Relaxed structures: R3c BiAlO3(11-20) on Pnma LaGaO3(001)

1 cell of BiAlO3(11-20) on 1 of LaGaO3(001), with [1-10-1] along [100]; the film is strained by +2.7% and +1.6% in the plane and −1.0% along its normal. The learned potential PET-MAD placed the film on the substrate, for up to three pairs of terminations. DFT then relaxed up to 6 Å on each side of the interface, with the rest of the substrate held and the rest of the film rigid, and the same atoms of each slab alone.

The interface (14 Al, 14 Bi, 14 Ga, 14 La and 84 O atoms), relaxed in r2SCAN+rVV10:
140
Lattice="5.4908 0 0 0 7.7711 0 0 0 51.2" pbc="T T F"
O 4.547 0.043 6.894
O 4.545 3.844 6.894
O 2.488 5.83 7.503
La 0.047 1.947 7.813
La 5.476 5.832 7.817
Ga 2.943 3.956 7.899
Ga 2.944 7.705 7.899
O 2.627 1.942 7.958
O 1.28 4.029 9.051
O 1.281 7.627 9.054
O 3.949 4.169 9.5
O 3.951 7.482 9.498
O 5.372 1.943 10.227
Ga 0.012 0.014 10.613
La 2.821 1.944 10.581
Ga 0.012 3.873 10.614
La 2.604 5.829 10.596
O 0.125 5.828 10.954
O 1.51 0.305 11.853
O 1.51 3.58 11.853
O 4.265 0.287 12.139
O 4.265 3.599 12.139
O 2.795 5.828 12.991
La 0.122 1.943 13.345
Ga 2.745 0 13.373
Ga 2.745 3.886 13.373
La 5.369 5.828 13.401
O 2.696 1.943 13.754
O 1.226 4.173 14.606
O 1.226 7.484 14.606
O 3.972 4.173 14.895
O 3.972 7.484 14.895
O 5.441 1.943 15.746
Ga 0 0 16.128
Ga 0 3.886 16.128
La 2.624 5.828 16.1
La 2.867 1.943 16.156
O 0.05 5.828 16.509
O 1.519 0.287 17.361
O 1.519 3.599 17.361
O 4.265 0.287 17.65
O 4.265 3.599 17.65
O 2.795 5.828 18.502
Ga 2.745 0 18.883
La 0.122 1.943 18.855
Ga 2.745 3.886 18.883
La 5.369 5.828 18.911
O 2.696 1.943 19.265
O 1.234 4.162 20.118
O 1.261 7.5 20.148
O 3.976 4.174 20.394
O 4.002 7.468 20.357
O 5.423 1.944 21.272
Ga 5.484 3.887 21.629
La 2.646 5.832 21.612
Ga 5.473 7.768 21.627
La 2.838 1.936 21.668
O 0.072 5.827 21.992
O 1.426 0.289 22.939
O 1.5 3.587 22.866
O 4.163 0.239 23.058
O 4.245 3.664 23.148
O 2.67 5.819 24.054
La 0.065 1.94 24.348
Ga 2.717 0.004 24.392
Ga 2.697 3.895 24.393
La 5.469 5.819 24.394
O 2.783 1.939 24.72
O 1.076 3.993 25.569
O 4.116 7.453 25.724
O 1.262 7.583 25.725
O 3.912 4.051 25.927
O 5.264 1.906 26.836
Al 5.479 0.013 27.071
Bi 3.019 2.143 27.066
Al 5.483 3.923 27.082
Bi 2.997 6.046 27.12
O 5.298 5.806 27.318
O 3.867 0.062 28.258
O 1.355 3.642 28.326
O 1.138 0.039 28.537
O 4.118 3.64 28.483
O 2.558 5.79 29.536
Al 2.724 0.056 29.736
Bi 0.264 2.19 29.731
Al 2.73 3.911 29.72
Bi 0.274 6.061 29.736
O 2.552 1.92 29.933
O 1.123 3.925 30.898
O 4.105 7.534 30.982
O 1.367 7.532 31.123
O 3.87 3.919 31.208
O 5.312 1.913 32.183
Al 5.474 0.042 32.374
Bi 3.012 2.192 32.38
Al 5.474 3.926 32.38
Bi 3.012 6.076 32.375
O 5.309 5.798 32.568
O 3.881 0.037 33.553
O 1.369 3.649 33.627
O 1.137 0.037 33.849
O 4.113 3.65 33.776
O 2.567 5.798 34.833
Al 2.729 0.041 35.029
Bi 0.267 2.19 35.025
Al 2.728 3.927 35.023
Bi 0.267 6.077 35.03
O 2.564 1.913 35.218
O 1.136 3.923 36.203
O 4.114 7.535 36.277
O 1.367 7.535 36.426
O 3.882 3.923 36.498
O 5.312 1.913 37.482
Al 5.474 0.042 37.673
Bi 3.012 2.192 37.68
Al 5.474 3.926 37.679
Bi 3.012 6.076 37.675
O 5.309 5.798 37.867
O 3.881 0.037 38.853
O 1.33 3.732 38.956
O 4.097 3.664 39.063
O 1.126 0.017 39.176
O 2.558 5.772 40.062
Bi 0.348 5.891 40.173
Al 2.734 0.034 40.334
Bi 0.335 2.135 40.313
Al 2.779 3.889 40.388
O 2.566 1.914 40.476
O 4.105 7.354 41.49
O 1.204 3.944 41.577
O 3.925 4.065 41.81
O 1.522 7.481 41.827
O 5.379 1.732 42.532
Al 5.437 7.702 42.721
Al 5.43 4.176 42.821
Bi 3.124 6.185 43.075
O 5.425 5.914 43.164
Bi 3.481 2.171 43.461
O 4.102 0.133 44.052
O 4.779 3.527 44.327

The strained slab of R3c BiAlO3(11-20) alone (14 Al, 14 Bi and 42 O atoms), relaxed in r2SCAN+rVV10:
70
Lattice="5.4908 0 0 0 7.7711 0 0 0 32" pbc="T T F"
O 4.777 7.406 6.705
O 4.093 4.02 6.999
Bi 3.485 6.064 7.594
O 5.46 2.035 7.871
Bi 3.125 2.314 7.978
Al 5.452 0.298 8.195
Al 5.457 3.816 8.31
O 5.392 5.614 8.508
O 3.962 0.175 9.23
O 1.565 3.611 9.181
O 1.24 0.059 9.431
O 4.147 3.462 9.564
Al 2.805 0.008 10.637
O 2.587 5.801 10.556
Al 2.755 3.921 10.698
Bi 0.363 6.022 10.703
Bi 0.369 1.982 10.857
O 2.576 1.897 10.961
O 1.123 3.903 11.834
O 4.106 7.559 11.972
O 1.339 7.635 12.059
O 3.866 3.938 12.215
O 5.33 1.912 13.157
Al 0.001 0.041 13.348
Bi 3.03 6.075 13.35
Bi 3.03 2.191 13.354
Al 0.001 3.926 13.354
O 5.327 5.798 13.542
O 3.899 0.037 14.528
O 1.387 3.649 14.602
O 1.155 0.037 14.823
O 4.131 3.649 14.751
O 2.584 5.798 15.807
Al 2.747 0.04 16.004
Bi 0.284 2.19 15.999
Al 2.746 3.927 15.998
Bi 0.285 6.077 16.004
O 2.582 1.912 16.192
O 1.154 3.922 17.177
O 4.132 7.534 17.252
O 1.385 7.535 17.4
O 3.9 3.922 17.473
O 5.33 1.912 18.457
Al 0.001 0.041 18.648
Bi 3.03 6.075 18.649
Bi 3.03 2.191 18.654
Al 0.001 3.926 18.654
O 5.327 5.798 18.842
O 3.899 0.037 19.827
O 1.348 3.732 19.93
O 4.115 3.664 20.037
O 1.144 0.017 20.15
O 2.576 5.772 21.037
Bi 0.366 5.89 21.148
Al 2.752 0.033 21.308
Bi 0.353 2.135 21.288
Al 2.797 3.889 21.363
O 2.584 1.914 21.451
O 4.123 7.354 22.464
O 1.222 3.944 22.552
O 3.943 4.064 22.785
O 1.539 7.481 22.802
O 5.397 1.732 23.507
Al 5.455 7.702 23.695
Al 5.447 4.175 23.796
Bi 3.142 6.185 24.049
O 5.443 5.914 24.139
Bi 3.499 2.171 24.436
O 4.12 0.132 25.026
O 4.797 3.527 25.302

The interface (14 Al, 14 Bi, 14 Ga, 14 La and 84 O atoms), relaxed in r2SCAN+rVV10:
140
Lattice="5.4908 0 0 0 7.7711 0 0 0 50.4" pbc="T T F"
O 4.547 0.043 6.507
O 4.545 3.844 6.507
O 2.488 5.83 7.116
La 0.047 1.947 7.427
La 5.476 5.832 7.43
Ga 2.943 3.956 7.512
Ga 2.944 7.705 7.512
O 2.627 1.942 7.571
O 1.28 4.029 8.664
O 1.281 7.627 8.667
O 3.949 4.169 9.114
O 3.951 7.482 9.112
O 5.372 1.943 9.84
Ga 0.012 0.014 10.226
La 2.821 1.944 10.194
Ga 0.012 3.873 10.227
La 2.604 5.829 10.21
O 0.125 5.828 10.568
O 1.51 0.305 11.466
O 1.51 3.58 11.466
O 4.265 0.287 11.753
O 4.265 3.599 11.753
O 2.795 5.828 12.604
Ga 2.745 0 12.986
La 0.122 1.943 12.958
Ga 2.745 3.886 12.986
La 5.369 5.828 13.014
O 2.696 1.943 13.368
O 1.226 4.173 14.219
O 1.226 7.484 14.219
O 3.972 4.173 14.508
O 3.972 7.484 14.508
O 5.441 1.943 15.36
Ga 0 0 15.741
Ga 0 3.886 15.741
La 2.624 5.828 15.713
La 2.867 1.943 15.77
O 0.05 5.828 16.123
O 1.519 0.287 16.975
O 1.519 3.599 16.975
O 4.265 0.287 17.263
O 4.265 3.599 17.263
O 2.795 5.828 18.115
Ga 2.745 0 18.496
La 0.122 1.943 18.468
Ga 2.745 3.886 18.496
La 5.369 5.828 18.525
O 2.696 1.943 18.878
O 1.241 7.475 19.741
O 1.275 4.177 19.779
O 4.014 4.175 19.958
O 3.978 7.503 20.007
O 0.029 1.942 20.878
Ga 5.489 0 21.248
Ga 5.473 3.885 21.238
La 2.653 5.823 21.228
La 2.792 1.938 21.282
O 5.485 5.829 21.615
O 1.504 0.22 22.509
O 4.132 3.546 22.624
O 1.396 3.668 22.612
O 4.242 0.321 22.732
O 2.868 5.823 23.661
Ga 2.792 0.009 24.008
La 0.046 1.98 23.976
Ga 2.806 3.891 24.022
La 5.445 5.807 24.015
O 2.636 1.933 24.346
O 4.351 3.994 25.265
O 1.307 7.439 25.274
O 1.478 4.098 25.439
O 4.136 7.561 25.458
O 0.261 1.902 26.456
Al 0.019 0.009 26.696
Bi 2.505 2.11 26.706
Al 0.027 3.934 26.707
Bi 2.507 6.035 26.685
O 0.191 5.825 26.968
O 1.71 0.089 27.825
O 4.202 3.646 27.985
O 1.452 3.663 28.048
O 4.431 0.08 28.209
O 2.97 5.808 29.129
Al 2.81 0.05 29.35
Al 2.8 3.924 29.329
Bi 5.251 2.183 29.354
Bi 5.243 6.045 29.362
O 2.977 1.92 29.546
O 4.376 3.934 30.537
O 1.414 7.545 30.582
O 1.639 3.925 30.803
O 4.144 7.535 30.756
O 0.207 1.92 31.799
Al 0.046 0.049 31.99
Bi 2.507 2.199 31.996
Al 0.045 3.934 31.996
Bi 2.507 6.083 31.992
O 0.21 5.806 32.184
O 1.638 0.045 33.17
O 4.15 3.657 33.244
O 1.407 3.657 33.392
O 4.383 0.045 33.465
O 2.953 5.806 34.449
Al 2.791 0.048 34.646
Bi 5.253 2.198 34.641
Al 2.791 3.935 34.64
Bi 5.253 6.085 34.646
O 2.956 1.92 34.834
O 4.383 3.93 35.819
O 1.405 7.542 35.894
O 4.152 7.543 36.042
O 1.637 3.93 36.115
O 0.207 1.92 37.099
Al 0.046 0.049 37.289
Bi 2.507 2.199 37.296
Al 0.045 3.934 37.295
Bi 2.507 6.083 37.291
O 0.21 5.806 37.484
O 1.638 0.045 38.469
O 4.214 3.724 38.585
O 1.438 3.638 38.709
O 4.379 0.059 38.753
O 2.896 5.758 39.619
Bi 5.14 5.85 39.766
Bi 5.217 2.083 39.902
Al 2.76 0.043 39.969
Al 2.713 3.892 40.065
O 3.007 1.926 40.175
O 4.334 4.094 41.185
O 4.09 7.224 41.211
O 1.519 7.546 41.394
O 1.622 4.164 41.559
O 5.305 1.67 42.127
Al 5.328 7.655 42.446
Al 0.086 4.28 42.509
Bi 2.604 6.146 42.65
O 0.338 6.002 43.01
Bi 3.502 2.155 43.181
O 3.996 0.143 43.72
O 4.851 3.551 43.919

The strained slab of R3c BiAlO3(11-20) alone (14 Al, 14 Bi and 42 O atoms), relaxed in r2SCAN+rVV10:
70
Lattice="5.4908 0 0 0 7.7711 0 0 0 32" pbc="T T F"
O 4.894 7.414 6.712
O 4.297 4.084 6.793
Bi 3.58 5.953 7.337
O 0.353 2.057 7.724
Bi 2.562 2.116 8.12
Al 0.076 0.325 8.163
Al 5.385 3.778 8.206
O 5.308 5.601 8.592
O 1.641 0.272 9.115
O 1.525 3.655 9.261
O 4.1 3.38 9.42
O 4.319 0.244 9.471
O 3.002 5.819 10.515
Al 2.734 7.754 10.627
Al 2.753 3.946 10.673
Bi 5.202 5.929 10.783
Bi 5.129 1.977 10.867
O 2.893 1.885 11.01
O 4.36 3.949 11.906
O 1.431 7.536 11.961
O 4.193 7.618 12.075
O 1.613 3.953 12.16
O 0.191 1.919 13.174
Al 0.029 0.048 13.365
Bi 2.49 2.198 13.371
Al 0.029 3.933 13.371
Bi 2.491 6.082 13.366
O 0.194 5.805 13.559
O 1.621 0.044 14.544
O 4.133 3.656 14.618
O 4.366 0.043 14.84
O 1.39 3.656 14.767
O 2.936 5.805 15.824
Al 2.774 0.047 16.021
Bi 5.236 2.197 16.016
Al 2.774 3.934 16.014
Bi 5.236 6.084 16.021
O 2.939 1.919 16.209
O 4.367 3.929 17.194
O 1.388 7.541 17.268
O 4.135 7.542 17.417
O 1.62 3.929 17.49
O 0.191 1.919 18.474
Al 0.029 0.048 18.664
Bi 2.49 2.198 18.671
Al 0.029 3.933 18.67
Bi 2.491 6.082 18.666
O 0.194 5.805 18.858
O 1.621 0.044 19.844
O 4.198 3.723 19.96
O 4.362 0.058 20.127
O 1.422 3.636 20.084
O 2.88 5.757 20.993
Bi 5.123 5.849 21.141
Al 2.743 0.042 21.344
Bi 5.2 2.082 21.277
Al 2.697 3.891 21.44
O 2.99 1.925 21.549
O 4.317 4.093 22.56
O 4.074 7.223 22.586
O 1.502 7.545 22.769
O 1.606 4.163 22.934
O 5.288 1.669 23.502
Al 5.311 7.654 23.821
Al 0.069 4.279 23.884
Bi 2.587 6.145 24.025
O 0.321 6.001 24.384
Bi 3.485 2.153 24.556
O 3.979 0.142 25.095
O 4.834 3.55 25.294

The interface (14 Al, 14 Bi, 14 Ga, 14 La and 84 O atoms), relaxed in r2SCAN+rVV10:
140
Lattice="5.4908 0 0 0 7.7711 0 0 0 51.2" pbc="T T F"
O 0.704 3.737 6.926
O 4.388 7.751 6.899
O 2.873 5.605 7.585
La 5.369 1.809 7.942
Ga 2.332 3.85 7.888
La 5.309 5.69 7.888
Ga 2.888 7.601 7.953
O 2.819 2.04 8.087
O 1.222 7.546 8.797
O 4.173 4.099 9.439
O 1.477 4.109 9.536
O 3.905 7.564 9.597
O 0.019 1.887 10.362
La 2.812 2.017 10.675
La 2.698 5.786 10.713
Ga 5.462 0.005 10.783
Ga 0.026 3.872 10.753
O 0.095 5.875 11.078
O 1.559 0.274 11.908
O 1.473 3.578 12.075
O 4.265 0.287 12.266
O 4.265 3.599 12.266
O 2.795 5.828 13.117
Ga 2.745 0 13.499
La 0.122 1.943 13.471
Ga 2.745 3.886 13.499
La 5.369 5.828 13.527
O 2.696 1.943 13.881
O 1.226 4.173 14.732
O 1.226 7.484 14.732
O 3.972 4.173 15.021
O 3.972 7.484 15.021
O 5.441 1.943 15.873
La 2.624 5.828 16.226
Ga 0 0 16.254
La 2.867 1.943 16.282
Ga 0 3.886 16.254
O 0.05 5.828 16.636
O 1.519 0.287 17.487
O 1.519 3.599 17.487
O 4.265 0.287 17.776
O 4.265 3.599 17.776
O 2.795 5.828 18.628
Ga 2.745 0 19.009
La 0.122 1.943 18.981
Ga 2.745 3.886 19.009
La 5.369 5.828 19.038
O 2.696 1.943 19.391
O 1.234 7.496 20.247
O 1.261 4.155 20.278
O 4.003 4.191 20.483
O 3.976 7.48 20.521
O 5.418 1.941 21.398
La 2.647 5.825 21.741
La 2.834 1.951 21.794
Ga 5.471 3.889 21.755
Ga 5.482 7.77 21.758
O 0.074 5.829 22.121
O 1.496 0.304 22.997
O 1.421 3.589 23.072
O 4.156 3.647 23.184
O 4.239 0.22 23.277
O 2.656 5.838 24.18
La 0.058 1.945 24.477
Ga 2.714 3.883 24.524
La 5.469 5.839 24.523
Ga 2.693 7.762 24.525
O 2.789 1.947 24.849
O 1.069 7.665 25.702
O 1.257 4.072 25.859
O 4.116 4.207 25.851
O 3.913 7.599 26.054
O 5.253 1.98 26.964
Bi 3.012 1.742 27.196
Al 5.472 3.872 27.203
Bi 2.993 5.611 27.246
Al 5.476 7.733 27.215
O 5.293 5.85 27.452
O 3.854 3.82 28.388
O 1.344 0.243 28.461
O 4.104 0.242 28.613
O 1.129 3.842 28.673
O 2.551 5.865 29.664
Bi 0.256 1.694 29.86
Al 2.716 3.827 29.868
Bi 0.267 5.593 29.867
Al 2.721 7.744 29.851
O 2.541 1.964 30.066
O 1.115 7.73 31.031
O 4.096 4.117 31.112
O 1.356 4.119 31.254
O 3.862 7.736 31.336
O 5.303 1.97 32.315
Bi 3.003 1.691 32.512
Al 5.465 3.841 32.506
Bi 3.003 5.578 32.507
Al 5.465 7.728 32.512
O 5.3 5.856 32.7
O 3.873 3.846 33.685
O 1.36 0.234 33.76
O 4.104 0.233 33.908
O 1.128 3.846 33.981
O 2.558 5.856 34.965
Bi 0.258 1.693 35.157
Al 2.72 3.842 35.161
Bi 0.258 5.577 35.162
Al 2.719 7.727 35.155
O 2.555 1.97 35.35
O 1.127 7.731 36.335
O 4.106 4.12 36.409
O 1.359 4.119 36.558
O 3.873 7.731 36.63
O 5.303 1.97 37.614
Bi 3.003 1.691 37.812
Al 5.465 3.841 37.805
Bi 3.003 5.578 37.807
Al 5.465 7.728 37.811
O 5.3 5.856 37.999
O 3.873 3.846 38.985
O 1.345 0.248 39.093
O 4.089 0.256 39.19
O 1.12 3.785 39.298
O 2.565 5.853 40.13
Bi 0.29 1.782 40.381
Bi 0.3 5.606 40.427
Al 2.712 7.7 40.474
Al 2.807 3.886 40.56
O 2.528 1.958 40.763
O 4.258 4.092 41.67
O 1.046 7.645 41.681
O 1.525 4.313 41.886
O 3.762 7.626 41.986
Al 0.107 3.836 42.819
O 0.216 2.092 43.036
Al 0.554 0.309 43.344
Bi 3.284 1.539 43.27
Bi 3.412 6.094 43.744
O 5.252 4.964 44.078
O 4.608 0.024 44.326
O 1.973 0.191 44.271

The strained slab of R3c BiAlO3(11-20) alone (14 Al, 14 Bi and 42 O atoms), relaxed in r2SCAN+rVV10:
70
Lattice="5.4908 0 0 0 7.7711 0 0 0 32" pbc="T T F"
O 4.641 3.861 6.851
O 2.021 4.004 6.887
O 5.339 1.165 7.147
Bi 3.491 2.132 7.527
Al 0.586 4.198 7.816
Bi 3.34 5.373 7.798
O 0.258 5.959 8.072
Al 0.141 7.705 8.322
O 3.756 3.716 9.176
O 1.517 0.387 9.302
O 4.258 0.189 9.443
O 1.076 3.772 9.495
O 2.56 5.841 10.392
Al 2.829 7.753 10.576
Bi 0.351 1.752 10.722
Al 2.721 3.837 10.675
Bi 0.341 5.643 10.759
O 2.579 1.989 11.002
O 1.116 7.673 11.847
O 4.112 4.143 11.923
O 1.357 4.147 12.064
O 3.864 7.71 12.161
O 5.324 1.971 13.138
Bi 3.024 1.692 13.335
Al 5.486 3.842 13.329
Bi 3.024 5.579 13.331
Al 5.486 7.728 13.335
O 5.321 5.857 13.523
O 3.893 3.846 14.509
O 1.381 0.234 14.583
O 4.125 0.234 14.731
O 1.149 3.846 14.804
O 2.579 5.856 15.788
Bi 0.278 1.693 15.98
Al 2.741 3.843 15.985
Bi 0.279 5.577 15.985
Al 2.74 7.728 15.979
O 2.575 1.971 16.173
O 4.126 4.12 17.233
O 1.148 7.732 17.158
O 1.379 4.119 17.381
O 3.894 7.732 17.454
O 5.324 1.971 18.438
Bi 3.024 1.692 18.635
Al 5.486 3.842 18.628
Bi 3.024 5.579 18.63
Al 5.486 7.728 18.634
O 5.321 5.857 18.823
O 3.893 3.846 19.808
O 1.366 0.248 19.916
O 4.11 0.256 20.013
O 1.141 3.786 20.122
O 2.586 5.853 20.954
Bi 0.311 1.783 21.204
Bi 0.321 5.606 21.25
Al 2.732 7.7 21.298
Al 2.827 3.886 21.383
O 2.548 1.958 21.586
O 4.279 4.093 22.493
O 1.066 7.646 22.504
O 1.546 4.313 22.709
O 3.783 7.626 22.81
Al 0.128 3.836 23.642
O 0.237 2.093 23.859
Bi 3.305 1.539 24.093
Al 0.575 0.31 24.167
Bi 3.433 6.094 24.568
O 5.272 4.964 24.901
O 4.629 0.024 25.149
O 1.993 0.191 25.095
